Relaxed point defects in MgSiP2 (I-42d)

Each is one defect in a periodic cell, named by the atoms that it adds and removes. Nearby atoms may have rearranged, and its site needn't be the most stable one. Unless it was free, the lattice is the bulk crystal's, which may come from another functional.

P in place of one Si atom (Mg32P65Si31, charge +1), relaxed in r2SCAN+rVV10:
128
Lattice="0 -11.4367 -10.142 -11.4367 0 -10.142 11.4367 0 -10.142" pbc="T T T"
P -1.385 -10.27 -26.603
P 0.002 -11.435 -25.352
P -4.54 -9.998 -24.093
P 1.168 -10.039 -24.112
P -1.192 -7.151 -24.099
Mg -2.881 -11.407 -22.811
Si -0.039 -8.588 -22.825
P 4.292 -9.773 -21.555
P 1.439 -7.422 -21.597
P -1.426 -4.048 -21.555
P -7.15 -9.765 -21.548
P -1.437 -9.771 -21.54
P -4.288 -7.393 -21.55
Mg 0.002 -11.433 -20.267
Mg 5.738 -11.431 -20.264
Si -2.865 -8.574 -20.275
Si 2.857 -8.588 -20.291
Mg 0.005 -5.736 -20.309
Si -2.857 -2.867 -20.288
Si 2.85 -2.853 -20.272
P -9.771 -10.002 -19.03
P -4.049 -10.008 -19.015
P 1.675 -10.006 -19.014
P 7.425 -10.004 -18.973
P -7.392 -7.14 -19.019
P -1.667 -7.147 -19.02
P 4.036 -7.144 -19.032
P -4.039 -4.292 -19.017
P 1.663 -4.294 -19.018
P -1.659 -1.434 -19.029
Mg -5.717 -8.568 -17.754
Mg 5.711 -8.57 -17.753
Si -2.857 -5.723 -17.75
Si 2.855 -5.721 -17.75
Mg -0.025 -2.882 -17.756
Si -8.587 -11.395 -17.74
Si -2.856 -11.432 -17.749
Mg 0 -8.578 -17.743
Si -2.843 -0.04 -17.74
P -1.426 -10.252 -16.479
P 4.296 -10.253 -16.485
P -7.146 -10.241 -16.473
P -10.004 -6.89 -16.479
P -4.289 -6.902 -16.481
P 1.432 -6.907 -16.478
P 7.146 -6.897 -16.494
P -7.142 -4.531 -16.482
P -1.43 -4.541 -16.472
P 4.296 -4.538 -16.492
P -4.286 -1.193 -16.473
P 1.391 -1.163 -16.459
Si -5.71 -11.433 -15.211
Mg -8.567 -8.555 -15.229
Mg -2.852 -8.572 -15.215
Mg 2.865 -8.58 -15.212
Mg 8.56 -8.566 -15.207
Si -5.716 -5.717 -15.211
Si 0.005 -5.722 -15.209
Si 5.722 -5.718 -15.21
Mg -2.868 -2.876 -15.222
Mg 2.882 -2.868 -15.205
P 1.197 -4.282 -13.953
P -1.164 -1.39 -13.968
P 4.546 -1.434 -13.952
P -4.526 -10.001 -13.948
P 1.187 -10.004 -13.945
P -6.899 -7.146 -13.939
P -1.18 -7.144 -13.94
P 4.535 -7.147 -13.945
P -10.252 -4.288 -13.942
P -4.536 -4.287 -13.936
P 6.908 -4.288 -13.945
P -6.906 -1.432 -13.949
Mg 2.861 -11.434 -12.683
Si -5.713 -8.58 -12.676
Si 0.005 -8.575 -12.676
Si 5.715 -8.574 -12.671
Mg -8.569 -5.707 -12.678
Mg -2.865 -5.726 -12.676
Mg 2.868 -5.716 -12.672
Mg 8.574 -5.718 -12.673
Si -5.72 -2.852 -12.674
Si 5.729 -2.859 -12.673
Si 0.044 -2.843 -12.683
Mg 2.884 -0.024 -12.674
P -1.434 -4.01 -11.457
P -1.429 -9.763 -11.414
P -4.285 -7.403 -11.396
P 1.433 -7.386 -11.411
P -7.148 -4.032 -11.396
P 4.295 -4.041 -11.409
P -10.001 -1.672 -11.413
P -4.29 -1.659 -11.41
P 1.442 -1.66 -11.397
P 7.155 -1.668 -11.406
Mg -0.002 -5.697 -10.169
Si -2.844 -8.582 -10.132
Si 2.863 -8.568 -10.145
Mg -5.716 -5.717 -10.144
Mg 5.721 -5.716 -10.142
Si 2.872 -2.859 -10.135
Si -2.851 -2.844 -10.15
Mg -5.735 -0.001 -10.12
P -1.659 -7.139 -8.877
P -4.03 -4.288 -8.892
P 1.672 -4.286 -8.881
P -1.669 -1.426 -8.873
P 4.052 -1.423 -8.874
P -7.419 -1.431 -8.83
Mg 0.029 -8.552 -7.619
Si -2.851 -5.712 -7.61
Si 2.863 -5.709 -7.611
Mg -5.705 -2.865 -7.609
Mg 0.005 -2.855 -7.603
Mg 5.721 -2.863 -7.613
Si 2.862 0.001 -7.606
P -1.427 -4.527 -6.338
P -4.29 -1.179 -6.346
P 1.431 -1.181 -6.339
Si 0 -5.711 -5.071
Mg -2.861 -2.853 -5.071
Mg 2.857 -2.86 -5.075
Si 0.003 0.001 -5.068
Si 5.716 0 -5.068
P -1.183 -1.431 -3.806
Si 0.001 -2.857 -2.534
Mg -2.855 -0.001 -2.542
Mg 0.002 0.001 -0.02

Si in place of one Mg atom (Mg31P64Si33, charge +2), relaxed in r2SCAN+rVV10:
128
Lattice="0 -11.4367 -10.142 -11.4367 0 -10.142 11.4367 0 -10.142" pbc="T T T"
Si -2.805 -11.39 -27.828
Mg -0.028 -8.555 -27.785
P -1.419 -10.234 -26.522
Mg -2.882 -8.559 -25.278
Mg 2.851 -8.58 -25.25
Si -0.031 -5.697 -25.303
P -4.545 -10.018 -24.04
P 1.178 -10.019 -24.011
P -1.197 -7.133 -24.028
Si -5.748 -8.584 -22.79
Si -0.018 -8.581 -22.771
Si 5.727 -8.612 -22.792
Mg -2.899 -5.731 -22.772
Mg 2.825 -5.712 -22.794
P -1.414 -4.037 -21.556
P -7.183 -9.811 -21.546
P -1.451 -9.763 -21.51
P 4.299 -9.777 -21.512
P -4.334 -7.395 -21.498
P 1.431 -7.401 -21.529
Si -2.883 -8.578 -20.254
Si 2.862 -8.581 -20.262
Mg -0.003 -5.734 -20.278
Si -0.01 -0.012 -20.267
Si 8.618 -8.65 -20.199
Mg -5.736 -5.738 -20.171
Si 2.797 -2.809 -20.199
P -9.94 -10.14 -19.038
P -4.068 -10.012 -18.994
P 1.678 -10.018 -19.01
P 7.401 -10.044 -18.969
P -7.499 -7.261 -18.991
P -1.686 -7.139 -19.008
P 4.047 -7.129 -19.023
P 1.633 -4.284 -18.986
P -3.968 -4.214 -18.992
P -1.518 -1.326 -19.043
Mg -0.009 -8.588 -17.764
Mg -5.756 -8.613 -17.731
Mg 5.707 -8.565 -17.745
Si -8.614 -5.761 -17.728
Si -2.85 -5.71 -17.729
Si 2.859 -5.714 -17.734
Si 8.555 -5.746 -17.731
Mg -5.706 -2.855 -17.729
Mg 5.705 -2.897 -17.743
Si 2.788 -0.073 -17.681
Mg 0.004 -2.907 -17.642
P -7.226 -10.252 -16.462
P -1.447 -10.265 -16.51
P 4.31 -10.272 -16.493
P -4.326 -6.896 -16.51
P 1.42 -6.916 -16.489
P 7.135 -6.923 -16.452
P -7.138 -4.574 -16.512
P 4.275 -4.536 -16.451
P -4.23 -1.209 -16.47
P -10.009 -6.906 -16.392
P -1.453 -4.56 -16.397
P 1.396 -1.23 -16.38
Mg -2.886 -8.584 -15.274
Mg 2.878 -8.582 -15.252
Si 0.003 -5.772 -15.168
Si -5.733 -5.735 -15.192
Si 5.705 -5.729 -15.189
Mg 8.535 -2.882 -15.242
Si -5.689 0 -15.216
Si 5.665 -0.03 -15.209
Mg -2.877 -2.886 -15.115
Mg 2.855 -2.902 -15.132
Si -0.009 -0.012 -15.119
P -4.562 -10.002 -13.989
P 1.202 -10.04 -14.007
P -6.898 -1.464 -13.996
P -1.21 -7.231 -13.92
P 4.515 -7.166 -13.934
P -6.895 -7.142 -13.876
P -4.568 -4.324 -13.883
P 1.168 -4.335 -13.892
P 6.899 -4.3 -13.926
P -10.248 -4.238 -13.92
P -1.199 -1.448 -13.878
P 4.519 -1.449 -13.89
Si 0.047 -8.653 -12.699
Mg -2.852 -5.753 -12.658
Si -5.75 -2.854 -12.656
Mg 8.525 -0.028 -12.742
Mg 2.875 -5.735 -12.639
Si -0.008 -2.888 -12.632
Si 5.72 -2.887 -12.64
Mg -2.875 -0.01 -12.622
Mg 2.851 -0.021 -12.609
P -4.208 -7.49 -11.397
P 1.393 -7.424 -11.417
P -1.457 -4.066 -11.391
P 4.303 -4.075 -11.352
P -7.253 -3.97 -11.399
P -4.322 -1.688 -11.378
P 1.42 -1.707 -11.366
P 7.152 -1.657 -11.395
P -1.329 -9.941 -11.346
P -10.133 -1.523 -11.347
Si 2.779 -8.65 -10.186
Mg -5.732 -5.73 -10.201
Si 8.63 -2.82 -10.181
Mg -0.021 -5.73 -10.138
Si -2.888 -2.885 -10.124
Si 2.852 -2.892 -10.108
Mg -5.73 -0.005 -10.111
Mg -0.015 -0.015 -10.117
Mg 5.703 -0.025 -10.096
P -4.072 -4.334 -8.88
P 1.658 -4.329 -8.86
P -1.705 -1.45 -8.869
P -1.656 -7.175 -8.842
P 4.037 -1.46 -8.848
P -7.421 -1.417 -8.828
Mg -0.02 -2.879 -7.62
Si -2.889 -0.022 -7.606
Si 2.86 -0.012 -7.606
P 1.417 -1.203 -6.365
P -1.444 -4.547 -6.34
P -4.336 -1.195 -6.344
Mg 2.86 -2.884 -5.135
Si -0.014 -0.014 -5.118
P -1.228 -1.422 -3.858
Si -0.068 -2.813 -2.56
Mg 2.882 -0.002 -2.611
